Relaxed structures: amorphous Hf91Zr9 oxynitride with 7% N

A learned potential made each cell by melting and quenching, and DFT then relaxed it at 0 K.

A cell of the glass, with its volume free (Hf30N4O60Zr3), relaxed in r2SCAN+rVV10:
97
Lattice="10.6176 0 0 0 10.6176 0 0 0 10.6176" pbc="T T T"
O 4.247 6.662 0.032
O 10.492 0.371 0.248
O 10.144 2.897 0.217
O 9.909 8.367 0.249
O 2.438 10.546 0.153
Hf 1.453 1.896 0.323
Hf 3.473 4.612 0.303
O 5.469 4.291 0.427
O 8.822 5.641 0.4
Hf 5.329 2.159 0.543
Hf 8.739 1.424 0.841
O 1.647 3.945 0.846
Zr 1.297 9.028 0.825
Hf 7.167 4.876 1.312
Hf 10.581 4.901 1.417
N 4.763 0.5 1.604
O 7.968 9.894 1.581
O 6.533 6.662 1.677
O 0.331 6.857 1.927
Hf 4.577 7.271 1.901
O 7.017 1.824 2.022
O 4.126 3.072 2.079
Hf 9.139 8.332 2.087
O 3.41 5.584 2.223
O 2.69 8.18 2.158
O 1.649 1.434 2.315
O 8.919 4.078 2.277
O 0.056 9.424 2.669
Hf 6.307 10.497 2.697
O 9.509 1.47 2.771
O 5.613 8.673 2.85
Hf 3.603 1.341 3.12
O 6.462 4.156 3.176
O 0.806 4.804 3.325
Hf 1.72 6.818 3.454
Zr 8.07 2.847 3.595
O 8.527 7.029 3.625
Hf 4.523 4.458 3.658
Hf 0.403 0.475 3.887
O 5.003 6.535 3.952
O 2.427 0.137 4.332
Hf 6.686 7.682 4.381
O 7.575 9.51 4.362
N 5.215 0.429 4.456
N 3.552 2.889 4.612
O 2.795 5.529 4.711
O 0.308 7.237 4.816
Hf 1.673 3.766 4.909
O 8.648 4.158 5.044
O 2.69 8.17 5.033
O 8.369 1.532 5.126
O 0.418 2.175 5.099
Hf 9.348 6.059 5.359
O 0.177 9.948 5.546
Hf 3.713 9.968 5.642
Hf 6.898 0.279 5.715
O 5.21 8.477 5.724
O 5.12 4.778 5.811
Hf 4.007 6.732 5.882
O 0.2 4.679 6.029
O 7.417 6.503 5.96
Hf 9.565 2.859 6.403
O 6.183 2.008 6.505
Zr 0.878 8.381 6.513
Hf 4.306 2.921 6.635
O 2.455 3.775 6.901
O 3.752 0.966 7.036
O 2.295 6.745 7.177
O 10.136 6.769 7.219
Hf 6.461 5.251 7.454
O 2.701 9.312 7.476
O 8.96 1.293 7.607
O 7.984 3.638 7.574
O 6.743 10.235 7.573
O 4.966 6.618 7.722
Hf 1.172 5.087 7.905
O 10.52 3.429 8.162
O 5.445 3.655 8.236
O 10.29 9.008 8.219
Hf 7.009 1.952 8.411
O 7.992 5.796 8.651
Hf 10.116 0.22 8.841
O 1.331 1.033 8.801
Hf 3.299 0.2 8.908
Hf 3.408 7.354 8.965
O 2.746 5.29 9.193
Hf 9.391 7.272 9.211
O 5.393 0.996 9.421
Hf 9.028 4.14 9.386
O 4.505 9.126 9.369
Hf 6.488 9.643 9.409
O 7.612 8.129 9.496
O 0.056 5.575 9.584
O 8.067 0.386 9.749
O 1.761 7.975 9.869
O 3.378 2.461 10.235
N 7.539 2.914 10.278

A cell of the glass, with its volume free (Hf30N4O60Zr3), relaxed in r2SCAN+rVV10:
97
Lattice="10.5004 0 0 0 10.5004 0 0 0 10.5004" pbc="T T T"
O 1.329 3.293 0.062
Zr 6.617 0.952 0.239
O 4.737 8.252 0.386
Hf 6.37 4.315 0.509
O 2.63 10.425 0.697
Hf 2.918 4.34 0.909
O 8.242 5.091 0.909
O 10.247 8.654 0.857
Hf 10.056 4.189 1.048
Hf 6.737 8.267 0.991
N 7.956 10.039 1.112
O 5.003 0.374 1.256
O 7.235 2.567 1.421
O 4.701 3.304 1.4
Hf 1.177 1.118 1.507
O 2.184 7.804 1.614
O 9.955 2.119 1.75
O 1.087 5.28 1.823
O 8.23 7.377 2.037
Hf 3.762 9.074 1.995
O 2.452 2.504 2.173
O 6.119 5.347 2.37
O 3.543 5.456 2.462
Hf 4.308 1.764 2.642
Hf 9.539 8.94 2.735
O 5.779 8.772 2.787
O 0.665 10.261 2.866
Hf 8.406 2.076 3.009
N 9.169 4.115 3.102
Hf 7.888 5.693 3.177
O 3.293 0.145 3.352
Hf 1.996 6.448 3.37
O 6.322 1.165 3.607
O 3.201 8.161 3.736
O 8.731 0.076 3.782
O 0.438 7.825 3.844
Zr 4.854 4.933 3.978
O 4.381 2.952 4.275
Hf 6.82 9.699 4.257
O 8.297 8.283 4.41
Hf 1.87 9.577 4.48
O 6.808 3.945 4.631
O 1.087 4.932 4.703
O 9.309 2.165 4.888
Hf 9.848 4.069 5.107
O 8.753 5.824 5.09
N 3.381 5.969 5.05
O 6.05 6.316 5.075
O 1.361 0.946 5.336
Hf 5.924 2.112 5.469
O 5.873 8.987 5.834
Zr 9.548 0.429 5.965
Hf 9.388 7.6 6.048
O 0.327 9.237 5.977
O 7.27 0.611 6.084
O 3.02 8.881 6.099
Hf 4.558 7.376 6.17
O 4.431 1.075 6.283
Hf 7.091 5.107 6.547
Hf 2.128 5.197 6.463
Hf 2.632 1.732 6.65
O 3.525 3.675 6.732
O 0.63 6.729 6.724
O 8.829 3.969 6.873
O 8.609 9.259 7.038
N 6.37 3.162 7.104
O 1.121 3.349 7.149
O 8.195 6.669 7.443
Hf 1.665 8.42 7.505
O 9.73 1.482 7.617
O 5.285 5.609 7.562
O 3.019 6.715 7.604
Hf 6.674 9.587 7.719
O 1.998 0.162 7.9
O 5.284 8.115 8.04
Hf 8.03 2.692 8.302
Hf 4.793 3.585 8.281
O 3.23 2.085 8.841
Hf 0.641 2.35 8.915
O 0.107 8.449 8.886
O 7.863 0.606 9.034
O 7.407 4.646 8.958
O 5.399 0.038 9.069
O 2.717 8.507 9.296
Hf 3.423 0.013 9.386
Hf 4.382 6.822 9.365
Hf 8.306 6.34 9.469
O 7.739 8.41 9.503
O 6.195 2.652 9.622
O 9.483 3.184 9.667
Hf 9.33 9.773 9.876
O 4.554 4.747 9.955
O 0.312 0.708 10.124
O 10.201 5.947 10.09
O 2.585 5.993 10.166
O 6.386 6.477 10.373
Hf 1.128 7.382 10.467

A cell of the glass, with its volume free (Hf32N6O61Zr3), relaxed in r2SCAN+rVV10:
102
Lattice="10.8527 0 0 0 10.8527 0 0 0 10.8527" pbc="T T T"
Hf 1.641 9.768 0.01
Hf 6.433 3.108 0.119
O 7.195 1.175 0.215
O 8.29 4.011 0.258
Hf 7.702 6.41 0.348
O 1.449 7.719 0.472
Hf 9.847 2.708 0.699
O 2.444 4.686 0.781
O 9.764 6.455 0.843
Hf 4.341 5.427 0.899
O 5.821 7.164 0.897
O 10.676 9.966 0.999
O 5.245 9.928 1.4
O 6.079 4.518 1.608
O 8.187 10.049 1.825
O 5.097 1.903 1.943
O 2.451 9.63 1.91
Hf 6.596 0.42 2.057
Hf 3.48 0.541 2.074
N 2.206 2.148 2.188
O 9.855 1.254 2.287
O 10.816 3.631 2.263
O 7.766 6.587 2.369
O 3.933 6.902 2.412
Hf 1.969 4.281 2.701
Hf 2.097 7.764 2.678
O 7.357 2.34 2.898
O 3.927 4.376 2.934
O 1.005 6.041 2.873
Hf 9.81 6.721 2.911
Hf 5.899 7.238 3.01
O 0.181 8.342 3.03
Hf 9.933 10.007 2.989
Hf 0.513 1.938 3.449
Hf 5.684 3.586 3.449
O 8.767 8.357 3.779
O 0.822 -0.001 3.944
O 3.77 0.069 4.129
O 6.652 0.199 4.179
O 6.015 5.633 4.165
O 9.404 5.513 4.465
O 5.806 8.544 4.501
O 2.48 8.195 4.631
Hf 8.159 1.772 4.686
O 1.628 3.356 4.695
O 9.112 10.805 4.73
O 9.936 2.672 4.801
O 7.022 3.579 5.12
O 4.665 2.549 5.168
Hf 2.221 10.122 5.226
Hf 7.822 9.261 5.309
Zr 7.657 5.586 5.569
O 1.074 5.882 5.648
Hf 5.163 0.363 5.666
Hf 10.732 4.342 5.726
N 7.255 7.373 6.367
O 2.257 0.896 6.487
O 7.192 1.54 6.468
Hf 5.249 8.179 6.521
Hf 2.749 2.792 6.589
O 3.892 9.771 6.56
Hf 1.923 7.217 6.717
O 1.13 9.154 6.716
O 9.222 8.839 6.811
Hf 5.855 3.116 6.858
O 9.068 4.652 6.882
N 6.506 9.938 6.855
N 3.871 6.787 7.029
O 0.907 3.418 7.216
O 10.166 1.01 7.374
O 6.557 4.984 7.373
N 4.817 1.366 7.537
O 4.107 4.06 7.482
Hf 10.519 10.024 7.809
Hf 7.897 8.181 8.285
Zr 6.753 0.579 8.372
O 1.065 6.634 8.428
Hf 4.825 5.727 8.474
O 5.851 7.742 8.603
Zr 3.406 0.237 8.669
Hf 0.328 2.084 8.722
Hf 8.239 4.484 8.744
O 2.503 2.24 8.758
O 6.901 2.778 8.845
O 8.378 10.201 8.794
O 1.191 10.827 9.05
O 9.845 3.507 9.208
O 8.828 6.45 9.19
O 5.399 10.39 9.435
O 10.339 8.828 9.581
O 3.214 9.105 9.657
O 6.523 5.243 9.919
O 4.027 6.566 10.11
Hf 0.089 6.99 10.07
O 9.763 1.098 10.247
Hf 5.042 8.626 10.4
O 4.523 3.66 10.479
O 7.648 8.398 10.456
O 0.777 2.759 10.671
Hf 2.725 2.658 10.847
Hf 8.971 10.194 10.796
N 3.082 0.628 10.851

A cell of the glass, with its volume free (Hf31N4O62Zr3), relaxed in r2SCAN+rVV10:
100
Lattice="10.7648 0 0 0 10.7648 0 0 0 10.7648" pbc="T T T"
O 9.433 6.46 0.298
Hf 10.304 4.597 0.365
Hf 6.321 0.331 0.483
O 9.574 8.982 0.513
O 5.47 2.151 0.581
Hf 3.003 5.412 0.562
O 5.135 5.505 0.577
Hf 9.502 0.265 0.713
N 0.777 0.567 0.761
Hf 1.9 2.327 0.85
Hf 0.4 7.874 1.023
O 1.374 4.327 1.371
Hf 3.548 9.808 1.36
O 9.418 3.548 1.738
Hf 5.98 7.182 1.691
O 7.74 10.55 1.74
Zr 5.732 3.854 1.764
O 3.746 3.654 1.884
O 4.312 8.088 1.96
N 1.709 9.082 2.187
O 5.257 10.658 2.223
O 3.009 0.818 2.396
O 2.811 6.059 2.537
O 6.632 5.552 2.635
O 1.065 2.394 2.711
O 0.194 6.982 2.74
O 7.429 8.127 2.775
O 9.803 0.095 2.905
Hf 1.05 0.259 3.175
O 6.173 2.669 3.332
Hf 2.29 4.194 3.417
Hf 10.023 3.13 3.639
Hf 1.978 7.638 3.599
Hf 8.029 9.949 3.63
Hf 4.68 1.207 3.696
O 8.483 4.657 4.193
Hf 8.134 6.693 4.24
O 3.417 2.769 4.405
N 0.527 4.451 4.406
O 6.562 0.096 4.676
O 9.096 8.55 4.687
O 1.444 9.699 4.736
O 0.425 1.476 4.774
O 3.724 8.001 4.838
O 8.747 2.225 5.001
Hf 7.112 3.52 5.14
O 2.958 5.325 5.125
O 3.969 0.094 5.209
O 5.497 4.79 5.155
O 6.603 7.151 5.274
O 1.031 7.349 5.452
O 5.603 2.303 5.92
Hf 4.82 6.635 6.025
Hf 1.053 5.39 6.091
O 9.334 6.405 6.052
Hf 4.002 3.714 6.164
Zr 2.777 9.241 6.178
Hf 10.219 1.64 6.43
Hf 10.265 8.33 6.39
Hf 5.521 0.402 6.512
O 9.739 10.352 6.509
O 7.733 3.971 7.091
O 10.642 3.677 7.189
O 3.074 7.374 7.184
O 2.332 4.443 7.321
O 6.765 9.79 7.269
O 4.805 5.099 7.486
O 4.159 10.006 7.601
O 8.554 1.55 7.673
O 3.613 2.321 7.662
Hf 9.129 5.24 7.737
O 1.196 9.082 7.686
O 1.001 1.22 7.755
O 0.301 6.33 7.941
O 5.539 7.444 7.869
Hf 8.5 10.368 8.129
O 9.19 8.377 8.222
Hf 1.67 2.983 8.459
O 6.063 1.244 8.584
O 7.692 6.177 8.831
Hf 1.904 7.326 8.792
Hf 5.535 9.162 8.864
Hf 7.65 2.759 8.991
Hf 5.553 5.844 9.175
O 5.963 3.796 9.448
Zr 1.208 10.645 9.445
O 9.992 0 9.467
Hf 4.502 2.202 9.459
O 9.07 4.097 9.524
O 3.613 6.584 9.699
O 7.38 9.735 9.805
O 2.654 1.327 9.866
Hf 8.364 7.755 9.984
O 0.566 3.073 10.135
O 3.111 3.733 10.068
O 1.763 8.828 10.23
N 4.643 10.188 10.414
O 6.364 7.583 10.496
O 8.056 1.528 10.569
O 1.211 6.302 10.618

A cell of the glass, with its volume free (Hf30N4O60Zr3), relaxed in r2SCAN+rVV10:
97
Lattice="10.6351 0 0 0 10.6351 0 0 0 10.6351" pbc="T T T"
O 5.816 1.27 0.025
Hf 4.062 2.789 0.094
O 3.422 0.874 0.387
O 0.253 2.028 0.362
O 5.92 3.609 0.397
O 4.905 6.455 0.45
O 8.293 4.258 0.58
O 2.863 4.363 0.601
Hf 9.787 5.619 0.586
Hf 1.676 8.234 0.767
O 6.415 9.222 0.786
Zr 6.526 5.38 1.036
O 3.649 8.862 1.018
Hf 7.407 2.324 1.074
O 7.988 6.722 1.108
Hf 8.256 8.663 1.401
O 10.437 7.408 1.468
Zr 4.889 0.004 1.551
O 9.544 10.294 1.701
O 0.434 4.672 2.021
O 2.342 6.657 2.157
Hf 0.079 2.57 2.273
O 4.077 3.102 2.397
O 6.482 1 2.568
Hf 2.522 4.588 2.591
N 8.791 2.681 2.656
O 1.292 8.94 2.76
O 6.446 4.663 2.879
O 3.323 0.245 3.005
O 0.632 0.897 3.208
O 5.305 9.274 3.289
Hf 0.627 6.855 3.381
Hf 3.337 8.851 3.425
N 8.159 8.766 3.519
O 1.579 3.045 3.728
O 9.318 5.926 3.653
Hf 10.109 9.923 3.698
Hf 8.199 4.2 3.891
O 3.886 5.271 3.945
Hf 6.902 10.365 4.15
Hf 5.001 3.6 4.173
O 1.36 5.354 4.531
Hf 2.189 1.075 4.59
O 2.315 7.568 4.668
O 10.412 8.082 4.783
O 6.772 2.977 4.912
O 8.774 0.303 4.962
Hf 8.524 7.211 5.114
O 3.77 2.383 5.184
O 3.07 9.82 5.256
O 7.3 5.598 5.444
O 0.663 10.356 5.365
O 9.257 3.704 5.519
Hf 0.64 3.788 5.681
Hf 3.185 5.966 5.765
O 5.955 10.509 5.845
O 0.868 1.91 6.129
O 4.557 7.543 6.096
O 4.91 4.717 6.292
Hf 1.413 8.689 6.301
O 7.31 7.983 6.557
O 2.418 4.255 6.705
Hf 9.75 0.497 6.803
Hf 7.443 3.506 6.799
Hf 4.499 9.594 6.777
O 9.55 6.741 6.923
O 1.72 6.769 7.043
O 3.552 0.849 7.228
Hf 6.108 6.397 7.18
Hf 3.879 2.889 7.319
O 10.351 9.206 7.403
O 8.432 1.968 7.531
O 0.013 4.081 7.621
O 5.887 2.345 7.718
O 2.57 9.247 7.819
O 8.099 10.196 7.904
O 7.142 4.956 8.074
Hf 8.67 8.216 8.233
Zr 0.309 5.977 8.27
O 4.477 6.928 8.549
O 0.072 0.977 8.601
Hf 6.81 0.86 8.742
N 5.051 10.001 8.833
O 4.268 4.146 9.026
O 6.897 7.516 9.018
Hf 2.897 0.195 9.103
N 2.633 2.31 9.064
Hf 0.712 2.825 9.123
O 9.595 6.757 9.507
Hf 3.484 5.754 9.843
O 1.808 6.904 9.869
Hf 5.355 8.277 9.93
O 0.415 4.66 9.963
O 8.974 9.13 10.127
O 8.288 1.312 10.227
O 1.281 9.876 10.309
Hf 10.063 0.144 10.382

A cell of the glass, with its volume free (Hf32N6O61Zr3), relaxed in r2SCAN+rVV10:
102
Lattice="10.787 0 0 0 10.787 0 0 0 10.787" pbc="T T T"
O 7.347 10.246 0.045
O 2.07 5.555 0.41
O 6.57 4.654 0.475
O 4.708 7.349 0.594
N 7.317 7.56 0.634
O 0.817 10.636 0.584
O 2.338 8.154 0.841
O 9.856 3.47 0.964
O 5.066 9.836 0.992
O 4.136 3.315 1.262
Hf 0.519 8.773 1.265
O 7.808 1.56 1.404
Hf 0.374 5.019 1.449
Hf 6.11 2.959 1.607
O 1.68 3.288 1.561
Hf 1.836 1.225 1.744
Hf 6.144 6.26 1.655
O 10.446 6.914 1.977
Zr 6.718 10.546 2.018
Hf 3.865 8.639 2.181
O 10.691 1.147 2.732
Hf 9.301 2.648 2.667
O 5.592 1.347 2.822
O 7.608 3.689 2.848
O 2.829 10.439 2.761
Hf 3.309 3.986 2.998
O 5.313 4.507 2.985
O 1.863 5.417 2.962
O 4.843 7.087 3.113
O 7.503 6.336 3.223
O 10.474 4.135 3.332
Zr 9.104 7.515 3.325
O 0.013 9.15 3.319
N 8.062 9.484 3.305
O 2.909 2.065 3.443
O 5.299 9.647 3.566
O 2.616 7.951 3.76
Hf 4.234 0.62 4.211
Hf 9.623 10.771 4.206
O 8.595 1.743 4.491
Hf 6.945 4.676 4.473
O 10.067 6.366 4.621
Hf 0.936 4.992 4.688
Hf 1.494 9.146 4.896
Hf 3.962 6.856 4.955
N 3.239 4.91 5.11
Hf 6.837 9.237 5.07
O 0.597 0.242 5.236
O 6.129 3.044 5.403
O 5.768 6.019 5.45
O 5.878 0.274 5.63
O 3.063 10.283 5.603
O 3.713 1.927 5.806
O 1.148 3.309 5.794
N 8.408 10.377 5.839
O 8.296 4.604 5.883
N 7.94 7.697 6.142
O 0.014 8.554 6.131
O 5.168 8.375 6.201
Hf 1.83 1.388 6.323
Hf 7.344 1.412 6.258
O 2.579 7.899 6.361
Hf 4.488 3.689 6.46
O 0.726 5.909 6.503
Hf 9.363 6.097 6.542
Hf 6.307 6.911 7.365
Hf 3.8 9.301 7.547
Hf 9.011 9.316 7.494
O 5.307 5.129 7.644
Hf 1.225 4.207 7.735
Hf 1.027 7.701 7.772
O 0.693 1.97 7.859
O 5.626 2.501 7.913
O 10.014 4.53 7.912
O 2.696 0.317 7.977
O 7.926 0.501 8.079
O 3.134 3.233 8.141
O 9.826 7.338 8.185
O 0.053 9.857 8.346
O 1.956 6.016 8.59
O 4.857 7.677 8.715
O 7.501 8.473 8.712
O 7.458 5.829 8.752
O 5.046 10.318 8.832
O 2.473 8.548 8.935
Hf 4.246 1.363 9.06
O 7.872 3.127 9.268
Hf 6.145 4.226 9.254
Hf 0.87 0.611 9.382
O 0.954 3.686 9.711
Hf 9.732 3.687 9.724
O 9.855 1.504 9.937
Hf 7.852 1.19 9.963
O 4.27 4.996 9.956
Hf 8.749 7.112 10.024
Hf 3.174 6.816 10.057
Zr 6.005 8.752 10.238
O 5.797 2.066 10.424
N 2.687 1.497 10.482
Hf 2.807 3.68 10.538
O 9.873 5.566 10.562
O 10.084 8.47 10.612
